Relaxed structures from a DFT study of interstitial K at the Lomer edge dislocation in Si (Fd-3m)

They can include metastable forms and reference structures, such as a clean host or a free molecule. Learned potentials proposed many of the starting structures, and made any amorphous part.

The defect in the dipole's cell (KSi560, net moment 0.9 μB), relaxed in r2SCAN:
561
Lattice="19.118 -19.3038 -1.9265 19.1181 19.3038 1.9234 0 0 15.3992" pbc="T T T"
Si 19.205 -17.246 0.001
Si 21.221 -15.866 -0.001
Si 17.404 -15.828 0.003
Si 15.896 -11.673 0.001
Si 19.631 -11.737 -0.001
Si 23.47 -11.738 -0.002
Si 12.126 -11.549 0.001
Si 25.45 -10.379 -0.001
Si 10.192 -10.287 0
Si 14.051 -10.288 0
Si 17.787 -10.315 0
Si 21.555 -10.347 -0.001
Si 8.275 -6.471 -0.001
Si 12.118 -6.469 -0.001
Si 15.829 -6.307 -0.001
Si 19.531 -6.195 -0.001
Si 23.39 -6.175 -0.001
Si 27.335 -6.06 -0.001
Si 31.289 -6.063 -0.002
Si 10.196 -5.237 -0.001
Si 6.492 -5.022 -0.001
Si 13.901 -5.02 -0.001
Si 17.581 -4.814 -0.001
Si 21.394 -4.808 -0.001
Si 25.28 -4.751 -0.001
Si 33.347 -4.75 -0.002
Si 29.317 -4.64 -0.001
K 29.302 -1.294 0
Si 9.007 -1.245 -0.001
Si 11.388 -1.244 -0.001
Si 5.418 -0.765 0
Si 14.976 -0.764 -0.002
Si 1.552 -0.709 0
Si 18.834 -0.707 -0.001
Si 22.684 -0.668 -0.001
Si 35.93 -0.668 -0.003
Si 26.539 -0.469 -0.002
Si 32.064 -0.475 -0.003
Si 18.856 -18.591 1.925
Si 17.586 -14.476 1.929
Si 21.398 -14.496 1.924
Si 19.538 -13.102 1.926
Si 23.399 -13.139 1.924
Si 15.834 -12.981 1.929
Si 10.194 -9.007 1.925
Si 14.052 -9.005 1.925
Si 17.786 -8.98 1.925
Si 21.553 -8.957 1.924
Si 25.445 -8.947 1.925
Si 29.312 -8.94 1.924
Si 8.261 -7.745 1.925
Si 12.127 -7.743 1.924
Si 15.896 -7.619 1.925
Si 19.631 -7.56 1.925
Si 23.471 -7.573 1.925
Si 27.372 -7.501 1.926
Si 10.197 -3.991 1.924
Si 6.588 -3.721 1.924
Si 13.808 -3.719 1.924
Si 17.388 -3.458 1.924
Si 21.199 -3.44 1.924
Si 25.107 -3.362 1.926
Si 33.512 -3.359 1.926
Si 8.509 -2.477 1.924
Si 11.885 -2.477 1.924
Si 4.992 -2.098 1.925
Si 15.404 -2.095 1.923
Si 19.192 -2.046 1.924
Si 23.028 -2.015 1.926
Si 35.595 -2.018 1.925
Si 7.944 1.894 1.924
Si 12.45 1.895 1.924
Si 3.943 2.021 1.925
Si 16.445 2.023 1.924
Si 20.294 2.056 1.925
Si 24.074 2.121 1.941
Si 34.535 2.124 1.94
Si 10.198 3.108 1.924
Si 6.049 3.341 1.925
Si 14.343 3.343 1.924
Si 18.283 3.441 1.923
Si 22.092 3.478 1.928
Si 25.671 3.747 1.932
Si 32.939 3.75 1.932
Si 29.306 4.022 1.934
Si 8.258 7.477 1.925
Si 12.131 7.477 1.924
Si 16.036 7.566 1.924
Si 19.872 7.566 1.924
Si 23.606 7.629 1.924
Si 27.376 7.754 1.925
Si 10.196 8.917 1.925
Si 14.058 8.925 1.924
Si 17.95 8.957 1.924
Si 21.716 8.988 1.923
Si 25.451 9.014 1.923
Si 23.683 12.995 1.923
Si 16.118 13.128 1.924
Si 19.979 13.107 1.924
Si 18.117 14.496 1.924
Si 21.931 14.488 1.923
Si 29.315 -3.263 2.033
Si 26.958 -1.893 1.956
Si 31.651 -1.904 1.956
Si 27.602 2.523 1.958
Si 31.01 2.524 1.96
Si 19.201 -17.248 3.85
Si 21.219 -15.868 3.848
Si 23.47 -11.738 3.849
Si 25.45 -10.379 3.85
Si 21.556 -10.346 3.849
Si 8.275 -6.469 3.849
Si 12.118 -6.468 3.849
Si 15.83 -6.305 3.849
Si 19.532 -6.193 3.849
Si 10.196 -5.236 3.849
Si 6.491 -5.021 3.849
Si 13.901 -5.019 3.849
Si 17.583 -4.813 3.849
Si 21.396 -4.807 3.85
Si 9.007 -1.244 3.849
Si 11.389 -1.243 3.849
Si 5.415 -0.765 3.85
Si 14.979 -0.763 3.849
Si 18.841 -0.707 3.85
Si 7.55 0.544 3.849
Si 12.846 0.546 3.849
Si 16.784 0.671 3.848
Si 20.65 0.713 3.849
Si 28.112 1.24 3.848
Si 30.499 1.239 3.848
Si 10.196 4.568 3.849
Si 6.173 4.738 3.85
Si 14.216 4.738 3.849
Si 18.104 4.807 3.849
Si 8.235 6.031 3.85
Si 12.157 6.032 3.849
Si 16.107 6.166 3.849
Si 17.954 10.346 3.849
Si 21.721 10.322 3.849
Si 25.455 10.297 3.849
Si 19.877 11.742 3.849
Si 23.611 11.683 3.848
Si 22.126 15.844 3.848
Si 18.309 15.865 3.849
Si 20.32 17.252 3.849
Si 17.396 -15.836 3.851
Si 15.898 -11.671 3.854
Si 19.632 -11.736 3.85
Si 12.127 -11.547 3.854
Si 10.192 -10.286 3.851
Si 14.052 -10.287 3.851
Si 17.788 -10.314 3.851
Si 23.391 -6.174 3.851
Si 27.327 -6.071 3.862
Si 31.296 -6.073 3.862
Si 25.281 -4.75 3.855
Si 29.314 -4.667 3.93
Si 33.344 -4.749 3.856
Si 1.546 -0.709 3.851
Si 22.704 -0.665 3.853
Si 35.913 -0.664 3.851
Si 26.626 -0.53 3.867
Si 31.982 -0.533 3.865
Si 3.609 0.668 3.85
Si 24.503 0.776 3.858
Si 34.112 0.777 3.855
Si 21.911 4.828 3.854
Si 25.593 5.039 3.859
Si 33.023 5.042 3.859
Si 29.309 5.26 3.86
Si 19.962 6.203 3.85
Si 23.664 6.321 3.853
Si 27.381 6.483 3.853
Si 31.235 6.485 3.852
Si 14.062 10.355 3.851
Si 16.037 11.729 3.851
Si 12.136 11.8 3.853
Si 18.851 -18.592 5.773
Si 17.583 -14.479 5.773
Si 21.396 -14.498 5.773
Si 19.535 -13.104 5.773
Si 23.397 -13.142 5.772
Si 15.826 -12.991 5.774
Si 10.194 -9.004 5.774
Si 14.053 -9.001 5.774
Si 17.788 -8.977 5.774
Si 21.553 -8.957 5.774
Si 25.443 -8.95 5.778
Si 29.312 -8.94 5.775
Si 8.261 -7.742 5.774
Si 12.127 -7.741 5.774
Si 15.898 -7.616 5.774
Si 19.633 -7.558 5.774
Si 23.471 -7.574 5.776
Si 27.368 -7.506 5.785
Si 10.197 -3.991 5.774
Si 6.586 -3.721 5.774
Si 13.81 -3.718 5.774
Si 17.394 -3.457 5.774
Si 21.215 -3.437 5.774
Si 25.154 -3.347 5.775
Si 33.466 -3.344 5.775
Si 29.308 -3.117 5.783
Si 8.508 -2.477 5.774
Si 11.886 -2.476 5.774
Si 4.989 -2.098 5.775
Si 15.408 -2.095 5.773
Si 19.201 -2.048 5.774
Si 23.052 -2.018 5.775
Si 35.571 -2.02 5.773
Si 27.045 -1.896 5.776
Si 31.569 -1.899 5.776
Si 7.943 1.893 5.774
Si 12.451 1.894 5.774
Si 3.941 2.021 5.775
Si 16.447 2.022 5.773
Si 20.298 2.054 5.774
Si 24.084 2.106 5.78
Si 34.526 2.109 5.778
Si 27.616 2.48 5.772
Si 30.997 2.479 5.773
Si 10.198 3.107 5.774
Si 6.048 3.34 5.774
Si 14.344 3.342 5.773
Si 18.286 3.438 5.773
Si 22.101 3.469 5.776
Si 25.69 3.722 5.773
Si 32.921 3.725 5.773
Si 29.307 3.993 5.772
Si 8.258 7.476 5.775
Si 12.131 7.477 5.774
Si 16.035 7.566 5.774
Si 19.871 7.568 5.774
Si 23.605 7.63 5.777
Si 27.376 7.755 5.777
Si 10.196 8.917 5.776
Si 14.059 8.925 5.776
Si 17.949 8.958 5.775
Si 21.715 8.989 5.775
Si 25.45 9.015 5.775
Si 23.681 12.996 5.772
Si 16.116 13.129 5.777
Si 19.977 13.109 5.774
Si 18.114 14.497 5.775
Si 21.929 14.489 5.773
Si 19.202 -17.248 7.697
Si 21.219 -15.868 7.697
Si 17.396 -15.836 7.696
Si 15.897 -11.672 7.694
Si 19.631 -11.737 7.697
Si 23.467 -11.743 7.698
Si 12.127 -11.547 7.694
Si 25.446 -10.386 7.698
Si 10.192 -10.286 7.697
Si 14.052 -10.286 7.696
Si 17.788 -10.314 7.697
Si 21.555 -10.348 7.698
Si 8.274 -6.469 7.699
Si 12.118 -6.467 7.699
Si 15.83 -6.305 7.699
Si 19.534 -6.193 7.699
Si 23.395 -6.17 7.699
Si 27.344 -6.043 7.699
Si 31.276 -6.044 7.698
Si 10.196 -5.236 7.699
Si 6.491 -5.021 7.699
Si 13.902 -5.019 7.699
Si 17.584 -4.813 7.699
Si 21.399 -4.807 7.699
Si 25.287 -4.746 7.699
Si 33.337 -4.745 7.698
Si 29.311 -4.584 7.698
Si 9.007 -1.244 7.698
Si 11.389 -1.243 7.699
Si 5.414 -0.766 7.699
Si 14.981 -0.764 7.698
Si 1.542 -0.709 7.7
Si 18.846 -0.707 7.698
Si 22.712 -0.666 7.699
Si 35.905 -0.665 7.697
Si 26.653 -0.543 7.698
Si 31.958 -0.543 7.697
Si 7.549 0.544 7.699
Si 12.847 0.545 7.698
Si 3.606 0.667 7.699
Si 16.787 0.671 7.697
Si 20.655 0.712 7.697
Si 24.519 0.766 7.698
Si 34.097 0.768 7.697
Si 28.114 1.244 7.697
Si 30.497 1.245 7.698
Si 10.196 4.567 7.699
Si 6.172 4.737 7.699
Si 14.217 4.737 7.698
Si 18.106 4.806 7.697
Si 21.914 4.824 7.698
Si 25.602 5.025 7.697
Si 33.014 5.027 7.697
Si 29.309 5.239 7.697
Si 8.235 6.029 7.699
Si 12.157 6.03 7.698
Si 16.109 6.163 7.697
Si 19.965 6.201 7.698
Si 23.672 6.311 7.697
Si 27.386 6.473 7.698
Si 31.23 6.475 7.697
Si 17.954 10.347 7.699
Si 21.719 10.326 7.698
Si 25.454 10.301 7.698
Si 14.064 10.353 7.704
Si 16.036 11.729 7.702
Si 19.875 11.744 7.699
Si 23.609 11.686 7.698
Si 12.14 11.796 7.711
Si 22.12 15.845 7.698
Si 18.293 15.868 7.699
Si 20.31 17.251 7.698
Si 18.856 -18.591 9.622
Si 17.586 -14.476 9.617
Si 21.397 -14.498 9.622
Si 19.538 -13.103 9.621
Si 23.398 -13.142 9.623
Si 15.834 -12.981 9.618
Si 10.194 -9.007 9.623
Si 14.052 -9.005 9.622
Si 17.786 -8.98 9.623
Si 21.552 -8.958 9.622
Si 25.442 -8.951 9.618
Si 29.312 -8.94 9.621
Si 8.261 -7.744 9.623
Si 12.127 -7.743 9.623
Si 15.896 -7.619 9.623
Si 19.631 -7.56 9.623
Si 23.47 -7.574 9.621
Si 27.367 -7.506 9.612
Si 10.197 -3.991 9.624
Si 6.586 -3.721 9.624
Si 13.81 -3.718 9.624
Si 17.394 -3.457 9.623
Si 21.214 -3.437 9.623
Si 25.153 -3.347 9.621
Si 33.466 -3.343 9.62
Si 29.307 -3.116 9.611
Si 8.508 -2.477 9.623
Si 11.886 -2.476 9.624
Si 4.989 -2.098 9.624
Si 15.408 -2.095 9.623
Si 19.201 -2.048 9.623
Si 23.052 -2.018 9.622
Si 35.572 -2.02 9.62
Si 27.044 -1.896 9.619
Si 31.57 -1.899 9.618
Si 7.943 1.893 9.623
Si 12.451 1.894 9.623
Si 3.941 2.02 9.624
Si 16.447 2.022 9.622
Si 20.298 2.054 9.621
Si 24.084 2.106 9.616
Si 34.526 2.109 9.615
Si 27.616 2.48 9.622
Si 30.997 2.479 9.623
Si 10.198 3.107 9.623
Si 6.048 3.34 9.624
Si 14.344 3.342 9.623
Si 18.286 3.438 9.622
Si 22.101 3.469 9.62
Si 25.69 3.722 9.622
Si 32.921 3.724 9.622
Si 29.307 3.993 9.622
Si 8.258 7.474 9.624
Si 12.131 7.475 9.623
Si 16.038 7.562 9.623
Si 19.872 7.567 9.621
Si 23.605 7.63 9.618
Si 27.376 7.755 9.618
Si 10.196 8.914 9.624
Si 14.062 8.918 9.623
Si 17.95 8.957 9.623
Si 21.716 8.989 9.62
Si 25.45 9.015 9.62
Si 23.681 12.997 9.623
Si 16.111 13.134 9.624
Si 19.975 13.11 9.623
Si 18.111 14.497 9.624
Si 21.927 14.489 9.623
Si 19.204 -17.246 11.546
Si 21.221 -15.867 11.548
Si 17.404 -15.827 11.543
Si 15.896 -11.673 11.547
Si 19.631 -11.738 11.547
Si 23.469 -11.739 11.547
Si 12.126 -11.549 11.547
Si 25.45 -10.38 11.546
Si 10.192 -10.287 11.548
Si 14.051 -10.288 11.548
Si 17.787 -10.315 11.548
Si 21.555 -10.347 11.547
Si 8.275 -6.47 11.549
Si 12.118 -6.469 11.548
Si 15.829 -6.307 11.548
Si 19.532 -6.194 11.548
Si 23.391 -6.174 11.546
Si 27.325 -6.07 11.535
Si 31.296 -6.072 11.534
Si 10.196 -5.237 11.548
Si 6.492 -5.022 11.548
Si 13.901 -5.02 11.548
Si 17.582 -4.814 11.548
Si 21.396 -4.808 11.547
Si 25.281 -4.75 11.542
Si 29.314 -4.666 11.463
Si 33.344 -4.748 11.54
Si 9.007 -1.244 11.548
Si 11.389 -1.243 11.549
Si 5.415 -0.765 11.549
Si 14.979 -0.763 11.548
Si 1.546 -0.709 11.548
Si 18.841 -0.707 11.547
Si 22.703 -0.665 11.545
Si 35.913 -0.664 11.543
Si 26.626 -0.529 11.528
Si 31.982 -0.533 11.529
Si 7.55 0.544 11.549
Si 12.846 0.546 11.548
Si 3.609 0.668 11.549
Si 16.784 0.672 11.546
Si 20.649 0.714 11.546
Si 24.503 0.776 11.538
Si 34.112 0.777 11.538
Si 28.112 1.24 11.546
Si 30.499 1.24 11.547
Si 10.196 4.567 11.548
Si 6.173 4.737 11.549
Si 14.217 4.737 11.548
Si 18.105 4.806 11.546
Si 21.911 4.827 11.541
Si 25.593 5.039 11.536
Si 33.023 5.042 11.536
Si 29.309 5.26 11.533
Si 8.235 6.029 11.549
Si 12.157 6.03 11.548
Si 16.108 6.164 11.548
Si 19.963 6.202 11.545
Si 23.664 6.321 11.542
Si 27.381 6.483 11.542
Si 31.235 6.485 11.542
Si 17.954 10.346 11.547
Si 21.721 10.322 11.546
Si 25.455 10.297 11.546
Si 14.064 10.352 11.543
Si 16.037 11.729 11.546
Si 19.876 11.742 11.547
Si 23.611 11.683 11.547
Si 12.14 11.796 11.537
Si 22.12 15.845 11.548
Si 18.294 15.868 11.548
Si 20.311 17.251 11.548
Si 29.313 -3.263 13.362
Si 26.958 -1.892 13.439
Si 31.652 -1.903 13.439
Si 27.602 2.525 13.434
Si 31.01 2.525 13.435
Si 18.865 -18.588 13.473
Si 17.583 -14.477 13.473
Si 21.397 -14.497 13.473
Si 19.536 -13.103 13.473
Si 23.399 -13.139 13.473
Si 15.831 -12.983 13.474
Si 10.194 -9.008 13.473
Si 14.052 -9.005 13.473
Si 17.786 -8.98 13.473
Si 21.552 -8.958 13.473
Si 25.445 -8.947 13.471
Si 29.312 -8.94 13.472
Si 8.261 -7.745 13.474
Si 12.127 -7.744 13.473
Si 15.896 -7.619 13.473
Si 19.631 -7.56 13.473
Si 23.471 -7.573 13.472
Si 27.372 -7.501 13.47
Si 10.197 -3.992 13.473
Si 6.588 -3.722 13.474
Si 13.808 -3.719 13.473
Si 17.388 -3.458 13.473
Si 21.199 -3.44 13.473
Si 25.107 -3.361 13.471
Si 33.512 -3.358 13.47
Si 8.509 -2.477 13.473
Si 11.885 -2.477 13.473
Si 4.992 -2.098 13.474
Si 15.404 -2.095 13.473
Si 19.191 -2.047 13.473
Si 23.028 -2.016 13.471
Si 35.596 -2.018 13.469
Si 7.944 1.893 13.473
Si 12.45 1.894 13.473
Si 3.943 2.021 13.474
Si 16.445 2.023 13.472
Si 20.295 2.056 13.47
Si 24.074 2.121 13.455
Si 34.536 2.124 13.454
Si 10.198 3.107 13.473
Si 6.048 3.34 13.474
Si 14.343 3.342 13.473
Si 18.284 3.44 13.472
Si 22.092 3.477 13.467
Si 25.671 3.747 13.463
Si 32.94 3.75 13.463
Si 29.306 4.023 13.46
Si 8.258 7.476 13.473
Si 12.131 7.477 13.473
Si 16.036 7.565 13.472
Si 19.872 7.566 13.472
Si 23.606 7.629 13.47
Si 27.376 7.754 13.471
Si 10.196 8.917 13.473
Si 14.059 8.924 13.471
Si 17.95 8.957 13.472
Si 21.717 8.988 13.471
Si 25.451 9.014 13.472
Si 23.682 12.995 13.472
Si 16.116 13.13 13.471
Si 19.978 13.108 13.472
Si 18.115 14.496 13.472
Si 21.929 14.488 13.472
Si 7.551 0.544 15.399
Si 12.844 0.546 15.398
Si 3.612 0.669 15.399
Si 16.78 0.672 15.397
Si 20.639 0.716 15.397
Si 24.449 0.814 15.398
Si 34.164 0.814 15.396
Si 28.053 1.368 15.395
Si 30.556 1.369 15.397
Si 10.196 4.568 15.398
Si 6.173 4.738 15.399
Si 14.216 4.738 15.398
Si 18.104 4.807 15.397
Si 21.914 4.826 15.397
Si 25.596 5.036 15.397
Si 33.019 5.038 15.397
Si 29.308 5.252 15.397
Si 8.235 6.031 15.399
Si 12.157 6.032 15.398
Si 16.107 6.166 15.398
Si 19.964 6.201 15.397
Si 23.667 6.319 15.397
Si 27.383 6.481 15.397
Si 31.232 6.482 15.397
Si 17.954 10.345 15.397
Si 21.721 10.322 15.397
Si 25.455 10.297 15.397
Si 14.062 10.355 15.397
Si 16.037 11.729 15.397
Si 19.877 11.742 15.397
Si 23.611 11.683 15.397
Si 12.136 11.8 15.396
Si 22.126 15.843 15.398
Si 18.31 15.865 15.398
Si 20.32 17.252 15.397
